Relaxed structures: P213 RuSi(100) on F-43m BAs(100)

2 cells of RuSi(100) on 4 of BAs(100), with [01-1] along [011]; the film is strained by +1.7% and +1.7% in the plane and −1.7% along its normal. The learned potential PET-MAD placed the film on the substrate, for up to three pairs of terminations. DFT then relaxed up to 6 Å on each side of the interface, with the rest of the substrate held and the rest of the film rigid, and the same atoms of each slab alone.

The interface (40 As, 40 B, 40 Ru and 40 Si atoms), relaxed in r2SCAN+rVV10:
160
Lattice="6.7606 0 0 0 6.7606 0 0 0 60.48" pbc="T T F"
As 3.379 2.132 6.895
As 3.378 4.646 6.896
B 2.387 1.756 8.633
B 4.371 1.759 8.636
B 2.39 5.006 8.639
B 4.367 5.01 8.64
As 1.796 0.002 9.516
As 4.967 0.004 9.514
As 1.741 3.38 9.652
As 5.02 3.385 9.65
B 0 0.001 10.659
B 0 3.382 10.771
B 3.382 0.001 10.891
B 3.381 3.38 10.953
As 0.001 1.676 11.956
As 0.001 5.089 11.956
As 3.381 1.679 12.061
As 3.381 5.082 12.062
B 1.69 1.69 13.199
B 5.07 1.69 13.199
B 1.69 5.07 13.199
B 5.07 5.07 13.199
As 1.69 0 14.395
As 5.07 0 14.395
As 1.69 3.38 14.395
As 5.07 3.38 14.395
B 0 0 15.59
B 3.38 0 15.59
B 0 3.38 15.59
B 3.38 3.38 15.59
As 0 1.69 16.785
As 3.38 1.69 16.785
As 0 5.07 16.785
As 3.38 5.07 16.785
B 1.69 1.69 17.98
B 5.07 1.69 17.98
B 1.69 5.07 17.98
B 5.07 5.07 17.98
As 1.69 0 19.175
As 5.07 0 19.175
As 1.69 3.38 19.175
As 5.07 3.38 19.175
B 0 0 20.37
B 3.38 0 20.37
B 0 3.38 20.37
B 3.38 3.38 20.37
As 0 1.69 21.565
As 3.38 1.69 21.565
As 0 5.07 21.565
As 3.38 5.07 21.565
B 1.69 1.69 22.76
B 5.07 1.69 22.76
B 1.69 5.07 22.76
B 5.07 5.07 22.76
As 1.69 0 23.955
As 5.07 0 23.955
As 1.69 3.38 23.955
As 5.07 3.38 23.955
B 0 0 25.151
B 3.38 0 25.151
B 0 3.38 25.151
B 3.38 3.38 25.151
As 6.751 1.706 26.35
As 3.394 5.064 26.295
As 6.739 5.051 26.322
As 3.393 1.711 26.417
B 1.715 5.021 27.416
B 5.039 5.091 27.514
B 1.637 1.698 27.572
B 5.142 1.726 27.645
As 1.6 6.651 28.594
As 1.632 3.45 28.777
As 5.131 3.494 28.836
As 5.111 6.736 28.79
B 3.289 6.721 29.704
B 0.048 5.987 29.824
B 3.421 3.4 29.951
B 0.043 4.238 29.992
As 2.658 1.574 30.774
As 3.185 5.142 31.023
Ru 0.704 5.607 31.876
Si 6.482 3.432 32.049
Ru 4.227 2.55 32.225
Si 6.01 0.712 32.616
Si 3.597 0.355 32.867
Ru 1.471 1.739 32.983
Si 2.188 4.004 33.071
Ru 4.803 5.174 33.097
Ru 5.852 2.651 34.399
Si 0.04 5.087 34.426
Ru 2.309 5.944 34.41
Si 3.492 2.036 34.526
Si 0.702 1.131 35.251
Si 4.099 4.591 35.321
Ru 4.845 0.15 35.4
Ru 1.563 3.426 35.452
Ru 0.59 5.953 36.634
Ru 4.025 2.61 36.686
Si 2.894 0.055 36.763
Si 6.313 3.454 36.773
Si 5.708 0.655 37.61
Si 2.327 4.035 37.61
Ru 1.465 1.747 37.745
Ru 4.845 5.127 37.745
Ru 5.728 2.628 38.947
Ru 2.348 6.008 38.947
Si 3.438 1.771 39.082
Si 0.058 5.152 39.082
Si 0.643 1.177 39.92
Si 4.023 4.557 39.92
Ru 4.886 0.089 40.053
Ru 1.506 3.469 40.053
Ru 4.007 2.585 41.259
Ru 0.626 5.965 41.259
Si 2.915 0.067 41.39
Si 6.295 3.448 41.39
Si 5.708 0.655 42.231
Si 2.327 4.035 42.231
Ru 1.465 1.747 42.365
Ru 4.845 5.127 42.365
Ru 5.728 2.628 43.568
Ru 2.348 6.008 43.568
Si 3.438 1.771 43.703
Si 0.058 5.152 43.703
Si 0.643 1.177 44.54
Si 4.023 4.557 44.54
Ru 4.886 0.089 44.673
Ru 1.506 3.469 44.673
Ru 4.007 2.585 45.88
Ru 0.626 5.965 45.88
Si 2.915 0.067 46.01
Si 6.295 3.448 46.01
Si 5.708 0.655 46.851
Si 2.327 4.035 46.851
Ru 1.465 1.747 46.985
Ru 4.845 5.127 46.985
Ru 5.728 2.628 48.188
Ru 2.348 6.008 48.188
Si 3.438 1.771 48.323
Si 0.058 5.152 48.323
Si 0.64 1.181 49.153
Si 4.02 4.561 49.153
Ru 4.896 0.102 49.292
Ru 1.515 3.482 49.292
Ru 4.004 2.573 50.489
Ru 0.624 5.953 50.489
Si 2.913 0.035 50.613
Si 6.293 3.415 50.613
Si 5.72 0.676 51.482
Ru 1.439 1.697 51.49
Si 2.339 4.056 51.482
Ru 4.819 5.077 51.49
Ru 5.704 2.73 52.813
Ru 2.324 6.11 52.813
Si 3.472 1.72 52.969
Si 0.092 5.1 52.969
Si 0.556 1.032 53.627
Si 3.936 4.412 53.627
Ru 1.74 3.343 53.656
Ru 5.12 6.723 53.656

The strained slab of P213 RuSi(100) alone (40 Ru and 40 Si atoms), relaxed in r2SCAN+rVV10:
80
Lattice="6.7606 0 0 0 6.7606 0 0 0 34.56" pbc="T T F"
Ru 4.141 2.384 6.541
Ru 0.761 5.765 6.541
Si 2.997 0.193 6.586
Si 6.377 3.574 6.586
Si 5.824 0.694 7.238
Si 2.444 4.074 7.238
Ru 1.429 1.851 7.447
Ru 4.809 5.231 7.447
Si 3.481 1.789 8.742
Ru 5.803 2.694 8.739
Si 0.101 5.17 8.742
Ru 2.423 6.074 8.739
Si 0.72 1.237 9.624
Si 4.1 4.617 9.624
Ru 4.939 0.149 9.767
Ru 1.559 3.53 9.767
Ru 4.036 2.638 10.955
Ru 0.656 6.018 10.955
Si 2.954 0.131 11.082
Si 6.334 3.511 11.082
Si 5.749 0.707 11.926
Si 2.368 4.088 11.926
Ru 1.506 1.799 12.06
Ru 4.886 5.18 12.06
Ru 5.769 2.681 13.263
Ru 2.389 6.061 13.263
Si 3.479 1.824 13.398
Si 0.099 5.204 13.398
Si 0.684 1.23 14.236
Si 4.064 4.61 14.236
Ru 4.927 0.141 14.368
Ru 1.546 3.522 14.368
Ru 4.048 2.637 15.575
Ru 0.667 6.017 15.575
Si 2.956 0.12 15.705
Si 6.336 3.5 15.705
Si 5.749 0.707 16.546
Si 2.368 4.088 16.546
Ru 1.506 1.799 16.68
Ru 4.886 5.18 16.68
Ru 5.769 2.681 17.883
Ru 2.389 6.061 17.883
Si 3.479 1.824 18.018
Si 0.099 5.204 18.018
Si 0.684 1.23 18.856
Si 4.064 4.61 18.856
Ru 4.927 0.141 18.989
Ru 1.546 3.522 18.989
Ru 4.048 2.637 20.195
Ru 0.667 6.017 20.195
Si 2.956 0.12 20.326
Si 6.336 3.5 20.326
Si 5.749 0.707 21.166
Si 2.368 4.088 21.166
Ru 1.506 1.799 21.301
Ru 4.886 5.18 21.301
Ru 5.769 2.681 22.504
Ru 2.389 6.061 22.504
Si 3.479 1.824 22.638
Si 0.099 5.204 22.638
Si 0.681 1.233 23.468
Si 4.061 4.613 23.468
Ru 4.937 0.154 23.607
Ru 1.556 3.535 23.607
Ru 4.045 2.626 24.805
Ru 0.665 6.006 24.805
Si 2.954 0.087 24.928
Si 6.334 3.467 24.928
Si 5.76 0.728 25.798
Ru 1.48 1.75 25.805
Si 2.38 4.109 25.798
Ru 4.86 5.13 25.805
Ru 5.745 2.783 27.128
Ru 2.365 6.163 27.128
Si 3.513 1.772 27.285
Si 0.133 5.152 27.285
Si 0.597 1.085 27.942
Si 3.977 4.465 27.942
Ru 5.161 0.015 27.971
Ru 1.781 3.395 27.971

The interface (40 As, 40 B, 40 Ru and 40 Si atoms), relaxed in r2SCAN+rVV10:
160
Lattice="6.7606 0 0 0 6.7606 0 0 0 60.48" pbc="T T F"
B 3.373 3.38 7.093
B 3.384 0 7.321
As 0.004 2.063 7.992
As 0.002 4.701 7.994
As 3.384 1.738 8.174
As 3.382 5.024 8.174
B 1.58 1.749 9.327
B 5.19 1.747 9.329
B 1.578 5.013 9.329
B 5.188 5.011 9.331
As 1.65 0.001 10.46
As 5.112 0 10.461
As 1.713 3.381 10.568
As 5.05 3.379 10.569
B 0 0 11.699
B 3.38 0 11.652
B 0.001 3.38 11.724
B 3.381 3.38 11.746
As 0 1.69 12.895
As 3.38 1.69 12.895
As 0 5.07 12.895
As 3.38 5.07 12.895
B 1.69 1.69 14.091
B 5.07 1.69 14.091
B 1.69 5.07 14.091
B 5.07 5.07 14.091
As 1.69 0 15.286
As 5.07 0 15.286
As 1.69 3.38 15.286
As 5.07 3.38 15.286
B 0 0 16.481
B 3.38 0 16.481
B 0 3.38 16.481
B 3.38 3.38 16.481
As 0 1.69 17.676
As 3.38 1.69 17.676
As 0 5.07 17.676
As 3.38 5.07 17.676
B 1.69 1.69 18.871
B 5.07 1.69 18.871
B 1.69 5.07 18.871
B 5.07 5.07 18.871
As 1.69 0 20.066
As 5.07 0 20.066
As 1.69 3.38 20.066
As 5.07 3.38 20.066
B 0 0 21.261
B 3.38 0 21.261
B 0 3.38 21.261
B 3.38 3.38 21.261
As 0 1.69 22.456
As 3.38 1.69 22.456
As 0 5.07 22.456
As 3.38 5.07 22.456
B 1.69 1.69 23.652
B 5.07 1.69 23.652
B 1.69 5.07 23.652
B 5.07 5.07 23.652
As 1.69 0 24.847
As 5.07 0 24.847
As 1.69 3.38 24.847
As 5.07 3.38 24.847
B 0.009 0.003 25.982
B 6.757 3.389 26.029
B 3.384 0.002 26.071
B 3.373 3.382 26.067
As 0.014 1.656 27.167
As 0.012 5.12 27.188
As 3.373 1.694 27.287
As 3.38 5.069 27.291
B 1.628 1.647 28.442
B 5.13 1.69 28.392
B 1.648 5.085 28.448
B 5.118 5.151 28.433
As 5.57 3.399 29.426
As 1.493 3.353 29.594
As 5.022 0.077 29.715
As 1.5 6.736 29.725
B 3.222 0.095 30.737
B 4.662 3.461 31.148
Ru 6.541 0.001 31.679
Ru 2.747 3.212 31.816
Si 3.899 5.399 31.993
Si 0.541 2.178 32.055
Si 4.618 1.41 32.565
Si 1.087 4.923 32.663
Ru 2.349 0.606 32.872
Ru 5.618 3.914 32.925
Ru 3.065 4.862 34.142
Ru 6.501 1.472 34.169
Si 2.217 2.561 34.233
Si 5.622 5.97 34.186
Si 5.033 3.142 35.108
Si 1.651 6.558 35.064
Ru 3.951 0.629 35.22
Ru 0.565 4.024 35.239
Ru 3.05 3.129 36.416
Ru 6.433 6.505 36.419
Si 0.536 2.036 36.547
Si 3.919 5.416 36.533
Si 4.5 1.455 37.385
Si 1.119 4.835 37.385
Ru 2.211 0.593 37.52
Ru 5.592 3.973 37.52
Ru 6.473 1.476 38.722
Ru 3.093 4.856 38.722
Si 2.236 2.566 38.857
Si 5.616 5.946 38.857
Si 5.022 3.151 39.695
Si 1.642 6.531 39.695
Ru 3.934 0.633 39.828
Ru 0.553 4.013 39.828
Ru 3.049 3.134 41.034
Ru 6.43 6.515 41.034
Si 0.532 2.042 41.165
Si 3.912 5.423 41.165
Si 4.5 1.455 42.005
Si 1.119 4.835 42.005
Ru 2.211 0.593 42.14
Ru 5.592 3.973 42.14
Ru 6.473 1.476 43.343
Ru 3.093 4.856 43.343
Si 2.236 2.566 43.477
Si 5.616 5.946 43.477
Si 5.022 3.151 44.315
Si 1.642 6.531 44.315
Ru 3.934 0.633 44.448
Ru 0.553 4.013 44.448
Ru 3.049 3.134 45.654
Ru 6.43 6.515 45.654
Si 0.532 2.042 45.785
Si 3.912 5.423 45.785
Si 4.5 1.455 46.626
Si 1.119 4.835 46.626
Ru 2.211 0.593 46.76
Ru 5.592 3.973 46.76
Ru 6.473 1.476 47.963
Ru 3.093 4.856 47.963
Si 2.236 2.566 48.098
Si 5.616 5.946 48.098
Si 5.026 3.148 48.928
Si 1.645 6.528 48.928
Ru 3.947 0.643 49.067
Ru 0.567 4.023 49.067
Ru 3.038 3.132 50.264
Ru 6.418 6.512 50.264
Si 0.499 2.041 50.388
Si 3.879 5.421 50.388
Ru 2.162 0.566 51.265
Si 4.521 1.467 51.257
Ru 5.542 3.947 51.265
Si 1.141 4.847 51.257
Ru 6.575 1.452 52.587
Ru 3.195 4.832 52.587
Si 2.184 2.6 52.744
Si 5.565 5.98 52.744
Ru 3.808 0.867 53.431
Si 4.877 3.064 53.401
Ru 0.427 4.248 53.431
Si 1.497 6.444 53.401
